Relaxed point defects in NaGaGe2Se6 (Cc)

Each is one defect in a periodic cell, named by the atoms that it adds and removes. Nearby atoms may have rearranged, and its site needn't be the most stable one. Unless it was free, the lattice is the bulk crystal's, which may come from another functional.

One Se vacancy (Ga6Ge12Na6Se35, charge +2), loosely relaxed in r2SCAN+rVV10:
59
Lattice="10.868 -6.2864 -0.2567 10.868 6.2864 -0.2567 -3.8904 0 11.9963" pbc="T T T"
Se 12.487 3.151 0.042
Se 8.565 -3.38 0.216
Se 5.113 2.87 0.319
Na 17.727 0.614 0.593
Na 10.751 0.754 0.856
Na 3.336 0.681 1.205
Se 12.909 -1.269 1.473
Se 9.307 5.088 1.492
Se 5.582 -1.186 1.658
Ge 12.752 3.211 2.392
Ge 8.996 -3.159 2.51
Se 14.879 2.162 2.618
Ge 5.454 3.146 2.64
Se 11.146 -4.137 2.808
Se 7.592 2.154 2.938
Se 16.654 -0.852 2.966
Ge 14.349 -0.136 2.997
Se 9.361 -0.87 3.096
Ge 7.067 -0.166 3.181
Se 2.085 -0.826 3.434
Ge -0.236 -0.156 3.393
Se 11.072 2.162 3.647
Se 7.338 -4.032 3.914
Se 3.795 2.228 4.038
Se 13.453 -0.664 5.108
Se 9.61 5.609 5.196
Se 6.176 -0.731 5.3
Ga 12.46 1.484 5.524
Ga 8.818 -4.743 5.681
Ga 5.376 1.47 5.676
Se 10.539 -3.053 5.982
Se 3.155 -3.008 6.253
Se 6.935 3.237 6.341
Na 8.797 -0.634 6.543
Na 15.957 -0.665 6.633
Na 1.211 -0.897 6.934
Se 10.935 1.217 7.386
Se 7.296 -5.038 7.551
Se 4.123 1.367 7.868
Ge 10.982 -3.2 8.245
Ge 6.227 2.655 8.486
Ge 3.444 -3.181 8.569
Se 13.017 -2.148 8.674
Se 5.674 -2.329 8.782
Ge 12.337 0.127 8.936
Se 14.616 0.859 8.995
Se 0.099 0.838 9.297
Se 7.483 0.82 9.338
Ge 8.673 -4.87 9.424
Ge 5.287 -0.13 9.431
Se 9.113 -2.391 9.635
Se 1.805 -2.125 9.861
Se 5.467 4.341 9.872
Se 11.271 0.513 11
Se 4.277 0.552 11.417
Se 7.764 -5.375 11.486
Ga 10.52 -1.674 11.644
Ga 6.99 4.872 11.667
Ga 3.162 -1.563 11.795

One Se vacancy (Ga6Ge12Na6Se35, charge -2), relaxed in r2SCAN+rVV10:
59
Lattice="10.868 -6.2864 -0.2567 10.868 6.2864 -0.2567 -3.8904 0 11.9963" pbc="T T T"
Se 12.274 3.077 0.086
Se 8.716 -3.218 0.158
Se 5.076 3.007 0.332
Na 10.619 0.643 0.515
Na 17.888 0.717 0.596
Na 3.338 0.657 0.827
Se 12.905 -1.141 1.489
Se 9.247 5.153 1.574
Se 5.626 -1.163 1.692
Ge 12.681 3.191 2.386
Ge 9.079 -3.094 2.473
Se 14.847 2.216 2.648
Ge 5.471 3.18 2.64
Se 11.232 -4.08 2.745
Se 7.63 2.195 2.84
Se 16.654 -0.806 2.966
Ge 14.355 -0.086 3.037
Se 9.408 -0.806 3.065
Ge 7.107 -0.099 3.218
Se 2.116 -0.814 3.317
Ge -0.185 -0.082 3.378
Se 11.043 2.151 3.707
Se 7.408 -4.059 3.781
Se 3.897 2.205 4.049
Se 13.519 -0.621 5.173
Se 9.78 5.698 5.234
Se 6.24 -0.637 5.337
Ga 12.403 1.477 5.595
Ga 8.74 -4.725 5.711
Ga 5.408 1.588 5.895
Se 10.335 -2.959 6.144
Se 13.886 3.319 6.05
Se 7.062 3.227 6.366
Na 16.129 -0.822 6.793
Na 1.434 -0.588 7.02
Na 8.576 -0.764 7.12
Se 7.242 -4.952 7.519
Se 10.887 1.16 7.452
Se 3.717 1.221 7.588
Ge 10.737 -3.292 8.449
Ge 3.392 -3.212 8.616
Se 12.877 -2.212 8.687
Ge 7.637 3.177 8.81
Se 5.499 -2.167 8.869
Se 14.624 0.786 8.943
Ge 12.331 0.071 8.993
Ge -2.259 -0.216 9.188
Ge 5.031 0.144 9.228
Se 0.136 0.747 9.269
Se 7.296 0.683 9.341
Se 9.087 -2.275 9.791
Se 5.516 4.033 9.794
Se 1.705 -2.277 9.974
Se 7.832 -5.606 11.111
Se 11.449 0.64 11.111
Se 4.031 0.685 11.293
Ga 10.48 -1.511 11.596
Ga 6.781 4.903 11.618
Ga 3.157 -1.498 11.756

One Se vacancy (Ga6Ge12Na6Se35, charge +1, atomic moments summing to 0.6 μB), loosely relaxed in r2SCAN+rVV10:
59
Lattice="10.868 -6.2864 -0.2567 10.868 6.2864 -0.2567 -3.8904 0 11.9963" pbc="T T T"
Se 12.471 3.085 0.043
Se 8.633 -3.352 0.212
Se 5.103 2.924 0.306
Na 17.837 0.595 0.57
Na 10.721 0.728 0.842
Na 3.338 0.703 1.159
Se 12.913 -1.243 1.46
Se 9.289 5.019 1.523
Se 5.582 -1.167 1.668
Ge 12.748 3.202 2.384
Ge 9.019 -3.161 2.52
Se 14.874 2.171 2.623
Ge 5.439 3.168 2.618
Se 11.159 -4.145 2.813
Se 7.579 2.166 2.933
Se 16.631 -0.838 2.981
Ge 14.325 -0.118 2.997
Se 9.369 -0.863 3.118
Ge 7.082 -0.161 3.185
Se 2.095 -0.833 3.4
Ge -0.233 -0.164 3.381
Se 11.052 2.17 3.632
Se 7.344 -4.046 3.878
Se 3.794 2.224 4.02
Se 13.412 -0.643 5.105
Se 9.645 5.607 5.194
Se 6.187 -0.747 5.305
Ga 12.429 1.513 5.526
Ga 5.394 1.465 5.649
Ga 8.761 -4.767 5.705
Se 10.437 -3.036 6.058
Se 3.091 -2.946 6.265
Se 6.964 3.2 6.327
Na 15.953 -0.708 6.528
Na 8.768 -0.683 6.678
Na 1.203 -0.813 7.01
Se 10.918 1.25 7.4
Se 7.181 -5.186 7.455
Se 4.155 1.403 7.845
Ge 10.961 -3.237 8.323
Ge 6.233 2.661 8.484
Ge 3.415 -3.177 8.573
Se 12.994 -2.104 8.665
Se 5.647 -2.322 8.779
Se 14.621 0.854 8.915
Ge 12.328 0.158 8.958
Se 0.311 0.812 9.293
Se 7.472 0.811 9.326
Ge 8.665 -4.952 9.367
Ge 5.274 -0.123 9.423
Se 9.165 -2.273 9.673
Se 5.523 4.374 9.827
Se 1.765 -2.213 9.935
Se 11.396 0.616 11.075
Se 4.239 0.553 11.398
Se 7.762 -5.491 11.498
Ga 10.534 -1.574 11.609
Ga 6.995 4.832 11.705
Ga 3.165 -1.584 11.817

One Se vacancy (Ga6Ge12Na6Se35, charge -1, atomic moments summing to 0.7 μB), relaxed in r2SCAN+rVV10:
59
Lattice="10.868 -6.2864 -0.2567 10.868 6.2864 -0.2567 -3.8904 0 11.9963" pbc="T T T"
Se 12.206 2.996 0.106
Se 8.75 -3.234 0.189
Se 5.094 3.003 0.318
Na 17.858 0.744 0.611
Na 10.645 0.592 0.661
Na 3.36 0.648 0.816
Se 12.906 -1.182 1.49
Se 9.209 5.155 1.606
Se 5.672 -1.146 1.668
Ge 12.678 3.181 2.391
Ge 9.084 -3.096 2.507
Se 14.841 2.206 2.633
Ge 5.455 3.179 2.632
Se 11.236 -4.089 2.764
Se 7.622 2.213 2.851
Se 16.631 -0.809 2.975
Ge 14.334 -0.093 3.027
Se 9.413 -0.814 3.13
Ge 7.119 -0.085 3.221
Se 2.132 -0.816 3.267
Ge -0.169 -0.093 3.372
Se 11.035 2.205 3.744
Se 7.405 -4.079 3.803
Se 3.864 2.208 4.033
Se 13.436 -0.618 5.142
Se 9.825 5.659 5.234
Se 6.243 -0.622 5.339
Ga 12.429 1.526 5.604
Ga 8.742 -4.799 5.702
Ga 5.364 1.577 5.856
Se 10.287 -3 6.162
Se 3.112 -2.964 6.3
Se 6.961 3.32 6.299
Na 15.946 -0.789 6.696
Na 8.64 -0.702 7.034
Na 1.503 -0.568 6.967
Se 7.249 -5.138 7.529
Se 10.916 1.222 7.463
Se 3.778 1.223 7.636
Ge 10.672 -3.29 8.465
Ge 3.469 -3.17 8.613
Se 12.822 -2.213 8.678
Ge 7.39 3.326 8.686
Se 5.621 -2.162 8.865
Ge 12.332 0.097 9
Se 14.639 0.813 8.957
Ge -2.251 -0.277 9.232
Ge 5.166 0.167 9.23
Se 0.094 0.707 9.269
Se 7.437 0.871 9.251
Se 9.038 -2.28 9.826
Se 5.378 4.006 9.843
Se 1.793 -2.229 9.966
Se 7.81 -5.731 11.103
Se 11.431 0.644 11.111
Se 4.172 0.684 11.308
Ga 10.485 -1.519 11.599
Ga 6.716 4.802 11.671
Ga 3.239 -1.482 11.764

One Ga vacancy (Ga5Ge12Na6Se36, charge -3), loosely relaxed in r2SCAN+rVV10:
59
Lattice="10.868 -6.2864 -0.2567 10.868 6.2864 -0.2567 -3.8904 0 11.9963" pbc="T T T"
Se 12.231 2.969 0.135
Se 8.702 -3.203 0.208
Se 5 2.913 0.279
Na 18.082 0.609 0.592
Na 10.627 0.753 0.789
Na 3.141 0.615 1.093
Se 12.936 -1.169 1.483
Se 5.645 -1.121 1.65
Se 9.176 4.97 1.565
Ge 12.634 3.115 2.324
Ge 9.066 -3.137 2.532
Ge 5.521 3.184 2.548
Se 11.152 -4.222 2.781
Se 7.699 2.233 2.778
Se 14.848 2.217 2.766
Se 16.687 -0.81 2.875
Ge 14.395 -0.092 3.018
Se 9.428 -0.847 3.114
Ge 7.134 -0.072 3.179
Ge -0.371 -0.26 3.334
Se 1.981 -0.91 3.441
Se 11.058 2.11 3.821
Se 7.376 -4.072 3.859
Se 3.883 2.15 3.873
Se 13.539 -0.694 5.144
Se 6.256 -0.665 5.295
Se 9.752 5.65 5.31
Ga 12.511 1.444 5.6
Ga 8.759 -4.789 5.737
Ga 5.273 1.494 5.752
Se 10.295 -2.944 6.117
Se 6.9 3.199 6.159
Se 3.176 -3.02 6.311
Na 15.993 -0.816 6.761
Na 8.686 -0.602 6.948
Na 1.381 -0.738 6.982
Se 3.677 1.113 7.527
Se 11.059 1.141 7.508
Se 7.246 -5.058 7.571
Ge 10.75 -3.151 8.415
Ge 7.011 3.241 8.55
Ge 3.507 -3.161 8.628
Se 12.969 -2.256 8.647
Se 9.185 4.221 8.771
Se 5.649 -2.12 8.876
Ge 12.503 0.049 9.039
Se 14.776 0.852 8.992
Ge 5.107 0.182 9.175
Se 7.379 0.924 9.168
Se 0.106 0.86 9.274
Ge -2.272 0.211 9.557
Se 9.134 -2.057 9.719
Se 5.301 4.148 9.682
Se 1.815 -2.183 9.934
Se 11.623 0.612 11.156
Se 7.747 -5.5 11.29
Se 4.171 0.725 11.267
Ga 10.525 -1.488 11.609
Ga 3.221 -1.438 11.764

One Ga vacancy (Ga5Ge12Na6Se36, charge -2, atomic moments summing to 0.6 μB), loosely relaxed in r2SCAN+rVV10:
59
Lattice="10.868 -6.2864 -0.2567 10.868 6.2864 -0.2567 -3.8904 0 11.9963" pbc="T T T"
Se 8.751 -3.176 0.184
Na 18.316 0.463 0.285
Se 4.994 2.869 0.282
Se 11.521 3.33 0.354
Na 10.577 0.626 0.757
Na 3.147 0.663 1.103
Se 12.909 -1.2 1.414
Se 5.625 -1.147 1.627
Se 9.39 4.883 1.639
Ge 9.045 -3.132 2.512
Se 14.695 2.22 2.466
Ge 12.483 3.161 2.455
Ge 5.473 3.173 2.558
Se 11.172 -4.165 2.763
Se 16.665 -0.794 2.803
Se 7.631 2.184 2.821
Ge 14.351 -0.091 2.931
Se 9.387 -0.848 3.137
Ge 7.087 -0.116 3.179
Ge -0.228 -0.182 3.421
Se 2.081 -0.897 3.499
Se 7.38 -4.126 3.816
Se 10.996 2.117 3.949
Se 3.845 2.199 3.936
Se 13.566 -0.656 5.089
Se 6.205 -0.682 5.288
Se 9.771 5.682 5.32
Ga 12.544 1.456 5.646
Ga 8.754 -4.756 5.738
Ga 5.273 1.498 5.774
Se 10.297 -2.921 6.09
Se 6.932 3.18 6.194
Se 3.215 -3.013 6.301
Na 16.01 -0.858 6.751
Na 8.671 -0.583 6.925
Na 1.39 -0.777 7.064
Se 11.079 1.134 7.528
Se 7.244 -5.079 7.561
Se 3.697 1.112 7.559
Ge 10.781 -3.158 8.378
Ge 3.566 -3.176 8.616
Se 12.996 -2.265 8.616
Ge 7.051 3.224 8.586
Se 5.692 -2.121 8.89
Se 9.21 4.221 8.853
Ge 12.522 0.03 9.033
Se 14.804 0.825 8.963
Ge 5.127 0.178 9.199
Se 7.41 0.914 9.227
Se 0.122 0.863 9.267
Ge -2.255 0.236 9.555
Se 9.18 -2.037 9.665
Se 5.356 4.131 9.752
Se 1.85 -2.221 9.908
Se 11.698 0.567 11.18
Se 7.774 -5.405 11.277
Se 4.148 0.719 11.269
Ga 10.549 -1.523 11.571
Ga 3.221 -1.45 11.75

One Ge vacancy (Ga6Ge11Na6Se36, charge -4), loosely relaxed in r2SCAN+rVV10:
59
Lattice="10.868 -6.2864 -0.2567 10.868 6.2864 -0.2567 -3.8904 0 11.9963" pbc="T T T"
Ga 10.51 4.753 -0.166
Ga 7.228 -1.467 -0.123
Se 12.269 3.082 0.197
Se 8.821 -3.191 0.322
Se 4.952 2.923 0.318
Na 18.013 0.744 0.635
Na 10.623 0.816 1.051
Na 3.084 0.748 1.215
Se 12.884 -1.159 1.467
Se 8.999 5.042 1.503
Se 5.648 -1.081 1.638
Ge 12.708 3.397 2.502
Se 14.828 2.207 2.648
Ge 5.477 3.219 2.588
Ge 9.185 -3.15 2.681
Se 7.626 2.227 2.768
Se 16.651 -0.78 2.905
Se 11.187 -4.095 3.049
Ge 14.351 -0.062 2.977
Ge 7.047 -0.041 3.236
Se 9.317 -0.778 3.251
Se 2.375 -0.806 3.455
Se 11.075 2.207 3.77
Se 7.382 -3.967 3.966
Se 3.8 2.284 3.958
Se 13.542 -0.595 5.148
Se 9.522 5.293 5.246
Se 6.163 -0.622 5.349
Ga 8.881 -5.148 5.537
Ga 12.458 1.522 5.588
Ga 5.186 1.533 5.799
Se 10.635 -3.386 5.999
Na 1.255 -0.361 6.154
Se 6.774 3.3 6.153
Se 3.017 -2.884 6.366
Na 8.912 -0.962 6.418
Na 16.08 -0.612 6.686
Se 10.948 1.076 7.439
Se 7.394 -4.997 7.583
Se 3.652 1.109 7.621
Ge 10.719 -3.274 8.374
Ge 7.124 3.118 8.476
Ge 3.43 -3.145 8.654
Se 12.895 -2.244 8.709
Se 5.618 -2.204 8.878
Se 9.249 4.072 8.859
Ge 12.388 0.044 9.019
Se 7.437 0.798 8.998
Se 14.67 0.837 8.96
Ge 5.138 0.113 9.178
Ge -2.174 0.101 9.413
Se 0.156 0.762 9.408
Se 9.088 -2.18 9.726
Se 5.436 4.037 9.771
Se 1.855 -2.205 10.102
Se 11.515 0.63 11.13
Se 7.722 -5.694 11.24
Se 4.298 0.693 11.303
Ga 10.469 -1.5 11.586

One Ge vacancy (Ga6Ge11Na6Se36, charge -3, atomic moments summing to 0.6 μB), loosely relaxed in r2SCAN+rVV10:
59
Lattice="10.868 -6.2864 -0.2567 10.868 6.2864 -0.2567 -3.8904 0 11.9963" pbc="T T T"
Ga 7.235 -1.481 -0.119
Ga 10.615 4.831 -0.069
Se 12.312 3.116 0.202
Se 8.842 -3.195 0.304
Se 4.994 2.944 0.328
Na 17.952 0.812 0.75
Na 10.671 0.805 0.994
Na 3.179 0.713 1.158
Se 12.878 -1.187 1.462
Se 5.685 -1.115 1.671
Se 9.082 5.136 1.659
Ge 12.767 3.395 2.512
Ge 5.464 3.211 2.615
Ge 9.18 -3.111 2.653
Se 14.851 2.175 2.664
Se 16.629 -0.793 2.947
Se 7.612 2.232 2.864
Se 11.156 -4.116 3.031
Ge 14.33 -0.089 2.986
Se 9.349 -0.765 3.252
Ge 7.067 -0.052 3.259
Se 2.403 -0.79 3.442
Se 11.115 2.192 3.735
Se 7.351 -3.896 3.945
Se 3.787 2.278 3.976
Se 9.394 5.317 4.776
Se 13.493 -0.605 5.144
Ga 8.856 -5.089 5.439
Se 6.2 -0.59 5.385
Ga 12.434 1.513 5.605
Ga 5.157 1.532 5.825
Se 10.703 -3.485 5.924
Na 1.166 -0.361 6.057
Se 6.678 3.336 6.264
Se 2.939 -2.859 6.387
Na 8.946 -1.012 6.414
Na 15.972 -0.614 6.731
Se 10.907 1.058 7.437
Se 7.441 -5.107 7.495
Se 3.648 1.094 7.655
Ge 10.727 -3.294 8.339
Ge 7.084 3.116 8.569
Ge 3.398 -3.14 8.66
Se 12.895 -2.239 8.67
Se 9.244 4.084 8.776
Se 5.592 -2.216 8.888
Ge 12.37 0.043 9.007
Se 14.649 0.846 8.964
Se 7.442 0.803 9.061
Ge 5.146 0.106 9.2
Ge -2.118 0.098 9.403
Se 0.199 0.745 9.387
Se 9.096 -2.21 9.705
Se 5.451 4.07 9.926
Se 1.841 -2.227 10.132
Se 11.512 0.611 11.126
Se 7.757 -5.628 11.208
Se 4.306 0.67 11.324
Ga 10.466 -1.516 11.578

One interstitial Se atom (Ga6Ge12Na6Se37, charge -2), loosely relaxed in r2SCAN+rVV10:
61
Lattice="10.868 -6.2864 -0.2567 10.868 6.2864 -0.2567 -3.8904 0 11.9963" pbc="T T T"
Se 12.4 3.051 0.147
Se 8.667 -3.251 0.177
Se 5.211 2.973 0.219
Na 17.912 0.67 0.551
Na 10.722 0.659 0.751
Na 3.326 0.801 1.27
Se 12.969 -1.213 1.472
Se 9.289 5.087 1.547
Se 5.63 -1.107 1.587
Ge 8.97 -3.124 2.489
Ge 12.697 3.21 2.468
Se 14.848 2.171 2.646
Ge 5.555 3.145 2.561
Se 11.105 -4.119 2.78
Se 7.721 2.181 2.849
Se 16.72 -0.822 2.901
Ge 14.418 -0.146 3.011
Se 9.349 -0.85 3.107
Ge 7.069 -0.079 3.167
Ge -0.25 -0.12 3.455
Se 2.038 -0.844 3.621
Se 7.246 -4.032 3.791
Se 11.096 2.073 3.767
Se 3.778 2.295 3.875
Se 13.517 -0.726 5.115
Se 6.101 -0.685 5.234
Se 9.436 5.636 5.16
Ga 12.556 1.427 5.591
Ga 8.563 -4.75 5.69
Ga 5.069 1.438 5.75
Se 1.64 1.651 5.792
Se 9.768 -2.726 6.184
Se 3.244 -3.068 6.294
Se 6.79 3.074 6.315
Na 15.908 -0.926 6.771
Na 1.158 -0.986 6.878
Na 8.424 -0.314 6.912
Se 3.386 1.065 7.372
Se 10.994 1.2 7.414
Se 7.153 -5.223 7.593
Ge 10.605 -3.124 8.331
Se 12.804 -2.192 8.517
Ge 3.586 -3.158 8.621
Ge 7.207 2.969 8.64
Se 9.297 4.124 8.793
Se 5.732 -2.268 8.984
Ge 12.367 0.099 8.989
Se 14.661 0.799 8.986
Ge 5.273 0.193 9.094
Se 0.106 0.872 9.13
Ge -2.154 0.116 9.354
Se 7.759 0.827 9.451
Se 9.067 -2.271 9.881
Se 1.856 -2.201 9.901
Se 5.497 4.029 9.874
Se 11.479 0.61 11.106
Se 7.895 -5.634 11.248
Se 4.329 0.66 11.314
Ga 10.581 -1.575 11.614
Ga 3.261 -1.4 11.714
Ga 6.905 4.785 11.698

One interstitial Se atom (Ga6Ge12Na6Se37, charge -1, atomic moments summing to 0.6 μB), relaxed in r2SCAN+rVV10:
61
Lattice="10.868 -6.2864 -0.2567 10.868 6.2864 -0.2567 -3.8904 0 11.9963" pbc="T T T"
Se 12.316 2.969 0.111
Se 8.708 -3.236 0.21
Se 5.199 3.022 0.217
Na 17.859 0.729 0.524
Na 10.658 0.604 0.791
Na 3.355 0.8 1.165
Se 12.952 -1.215 1.488
Se 9.223 5.094 1.504
Se 5.636 -1.121 1.61
Ge 12.662 3.164 2.417
Ge 8.978 -3.12 2.533
Ge 5.559 3.191 2.54
Se 14.827 2.188 2.649
Se 11.108 -4.15 2.802
Se 7.703 2.184 2.81
Se 16.711 -0.79 2.903
Ge 14.402 -0.132 3.016
Se 9.353 -0.848 3.167
Ge 7.07 -0.078 3.178
Se 2.053 -0.874 3.428
Ge -0.255 -0.17 3.383
Se 11.067 2.112 3.776
Se 3.823 2.283 3.842
Se 7.259 -4.011 3.852
Se 13.512 -0.697 5.131
Se 9.479 5.601 5.122
Se 6.097 -0.624 5.264
Ga 12.537 1.456 5.589
Ga 8.626 -4.791 5.691
Ga 5.143 1.54 5.735
Se 1.729 1.437 5.902
Se 9.987 -2.849 6.161
Se 6.833 3.195 6.238
Se 3.188 -3.003 6.304
Na 15.937 -0.836 6.751
Na 8.532 -0.462 6.828
Na 1.02 -1.083 7.077
Se 10.974 1.206 7.408
Se 3.54 1.258 7.516
Se 7.218 -5.188 7.609
Ge 10.641 -3.158 8.389
Ge 3.558 -3.173 8.62
Se 12.807 -2.163 8.57
Ge 7.185 3.025 8.562
Se 9.3 4.114 8.811
Se 5.726 -2.287 8.958
Ge 12.336 0.123 9.005
Se 14.644 0.803 8.987
Ge 5.248 0.1 9.117
Se 7.645 0.82 9.293
Se 0.138 0.857 9.274
Ge -2.137 0.112 9.394
Se 9.049 -2.257 9.85
Se 5.477 4.036 9.829
Se 1.865 -2.21 9.938
Se 11.413 0.656 11.099
Se 7.855 -5.659 11.26
Se 4.304 0.662 11.274
Ga 10.541 -1.539 11.607
Ga 6.866 4.755 11.681
Ga 3.271 -1.42 11.753

One interstitial Na atom (Ga6Ge12Na7Se36, charge +1), relaxed in r2SCAN+rVV10:
61
Lattice="10.868 -6.2864 -0.2567 10.868 6.2864 -0.2567 -3.8904 0 11.9963" pbc="T T T"
Se 12.341 3.011 0.094
Se 8.699 -3.247 0.152
Se 5.134 3.021 0.289
Na 17.888 0.659 0.563
Na 10.615 0.673 0.767
Na 3.429 0.633 0.899
Se 9.242 5.041 1.543
Se 12.953 -1.161 1.576
Se 5.66 -1.19 1.665
Ge 12.713 3.152 2.397
Ge 9.02 -3.127 2.461
Se 11.161 -4.189 2.588
Se 14.909 2.25 2.624
Ge 5.515 3.168 2.591
Se 7.65 2.149 2.871
Se 16.71 -0.852 2.997
Ge 14.45 -0.038 3.017
Se 9.411 -0.872 3.124
Ge 7.107 -0.149 3.217
Se 2.098 -0.852 3.306
Ge -0.207 -0.186 3.351
Se 11.061 2.139 3.72
Se 7.366 -4.114 3.793
Se 3.911 1.994 3.855
Na 12.542 -2.953 4.807
Se 13.684 -0.445 5.217
Se 9.797 5.656 5.239
Se 6.225 -0.767 5.317
Ga 12.436 1.598 5.616
Ga 8.711 -4.819 5.667
Ga 5.269 1.381 5.788
Se 10.084 -2.887 6.209
Se 6.839 3.168 6.2
Se 3.133 -2.917 6.292
Na 16.069 -0.766 6.783
Na 8.595 -0.515 6.948
Na 1.378 -0.751 7.111
Se 10.939 1.217 7.454
Se 7.273 -5.107 7.571
Se 3.7 1.159 7.597
Ge 10.653 -3.142 8.492
Ge 7.109 3.091 8.533
Ge 3.468 -3.154 8.603
Se 12.83 -2.178 8.625
Se 9.258 4.109 8.759
Se 5.621 -2.161 8.869
Ge 12.346 0.129 9.015
Se 14.643 0.844 8.962
Ge 5.087 0.128 9.224
Se 7.396 0.835 9.247
Se 0.144 0.86 9.304
Ge -2.155 0.109 9.371
Se 5.428 4.085 9.829
Se 1.789 -2.205 9.941
Se 9.024 -2.211 9.88
Se 11.437 0.663 11.12
Se 7.821 -5.631 11.219
Se 4.15 0.697 11.298
Ga 10.51 -1.5 11.652
Ga 6.857 4.778 11.67
Ga 3.216 -1.475 11.759

One interstitial Ga atom (Ga7Ge12Na6Se36, charge +3), relaxed in r2SCAN+rVV10:
61
Lattice="10.868 -6.2864 -0.2567 10.868 6.2864 -0.2567 -3.8904 0 11.9963" pbc="T T T"
Se 12.548 3.21 0.133
Se 8.817 -3.205 0.194
Se 4.759 2.756 0.391
Na 17.982 0.682 0.507
Na 10.68 0.881 0.55
Na 3.324 0.163 0.722
Se 12.781 -1.111 1.395
Se 9.394 5.191 1.621
Se 5.67 -1.331 1.696
Ge 8.977 -2.997 2.504
Ge 12.689 3.202 2.472
Se 11.24 -3.991 2.615
Ge 5.25 3.149 2.624
Se 14.838 2.195 2.77
Se 16.543 -0.882 2.928
Ge 14.297 -0.082 2.86
Se 7.385 2.197 2.985
Se 9.326 -0.748 3.174
Ge 6.986 -0.136 3.243
Se 2.247 -0.832 3.43
Ge -0.026 -0.124 3.437
Se 7.422 -4.144 3.819
Se 10.972 2.216 3.755
Se 3.635 2.079 4.161
Ga 12.433 -2.891 4.51
Se 13.416 -0.7 5.05
Se 6.038 -0.705 5.326
Se 9.952 5.629 5.277
Ga 8.847 -4.877 5.601
Ga 12.287 1.527 5.638
Ga 5.207 1.447 6.002
Se 10.458 -2.997 6.07
Se 14.172 2.956 6.063
Se 6.756 3.241 6.304
Na 15.994 -0.654 6.755
Na 8.568 -0.621 6.881
Na 1.592 -0.955 7.065
Se 7.414 -5.021 7.496
Se 10.943 1.092 7.544
Se 3.63 1.099 7.748
Ge 10.915 -3.254 8.46
Ge 7.069 3.09 8.637
Ge 3.511 -3.28 8.684
Se 13.032 -2.248 8.68
Se 9.23 4.094 8.804
Se 5.633 -2.205 8.896
Ge 12.432 0.032 9.068
Se 14.73 0.752 9.118
Ge -2.108 0.129 9.338
Ge 5.081 0.077 9.311
Se 0.237 0.739 9.252
Se 7.389 0.8 9.264
Se 9.127 -2.273 9.591
Se 1.803 -2.315 9.969
Se 5.429 4.018 10.017
Se 7.791 -5.524 11.13
Se 11.474 0.52 11.16
Se 4.116 0.667 11.367
Ga 10.414 -1.597 11.535
Ga 6.94 4.87 11.698
Ga 3.232 -1.52 11.772

One interstitial Ga atom (Ga7Ge12Na6Se36, charge +1), relaxed in r2SCAN+rVV10:
61
Lattice="10.868 -6.2864 -0.2567 10.868 6.2864 -0.2567 -3.8904 0 11.9963" pbc="T T T"
Se 12.359 3.04 0.132
Se 8.791 -3.234 0.179
Se 5.159 3.03 0.213
Na 17.89 0.734 0.59
Na 10.616 0.702 0.768
Na 3.45 0.654 0.927
Se 12.895 -1.202 1.465
Se 5.677 -1.212 1.629
Se 9.307 5.177 1.575
Ge 12.689 3.164 2.444
Ge 9.073 -3.084 2.497
Ge 5.533 3.175 2.515
Se 14.838 2.156 2.702
Se 11.258 -4.055 2.775
Se 7.659 2.176 2.834
Se 16.646 -0.841 2.955
Ge 14.345 -0.155 2.988
Se 9.394 -0.818 3.147
Ge 7.087 -0.118 3.178
Se 2.168 -0.845 3.351
Ge -0.112 -0.098 3.389
Se 7.385 -4.108 3.762
Se 3.873 2.142 3.827
Se 11.026 2.171 3.766
Se 13.453 -0.711 5.135
Se 6.147 -0.703 5.263
Se 9.861 5.705 5.256
Ga 12.573 -3.438 5.439
Ga 12.424 1.477 5.6
Ga 8.698 -4.81 5.651
Ga 5.214 1.454 5.749
Se 14.111 3.151 6.011
Se 9.975 -2.786 6.189
Se 6.782 3.234 6.213
Na 15.936 -0.741 6.732
Na 8.521 -0.383 6.876
Na 1.512 -0.819 6.992
Se 7.26 -5.133 7.546
Se 10.945 1.219 7.464
Se 3.677 1.155 7.589
Ge 10.621 -3.121 8.455
Ge 7.091 3.114 8.543
Ge 3.506 -3.2 8.604
Se 12.814 -2.179 8.595
Se 5.65 -2.178 8.831
Se 9.252 4.107 8.765
Ge 12.354 0.133 9.018
Se 14.665 0.808 9.016
Ge 5.105 0.115 9.202
Se 0.153 0.872 9.192
Se 7.407 0.856 9.238
Ge -2.137 0.115 9.342
Se 9.007 -2.2 9.844
Se 1.835 -2.203 9.915
Se 5.435 4.097 9.878
Se 11.438 0.663 11.117
Se 7.869 -5.606 11.201
Se 4.177 0.687 11.288
Ga 10.512 -1.506 11.602
Ga 3.27 -1.489 11.745
Ga 6.891 4.818 11.688
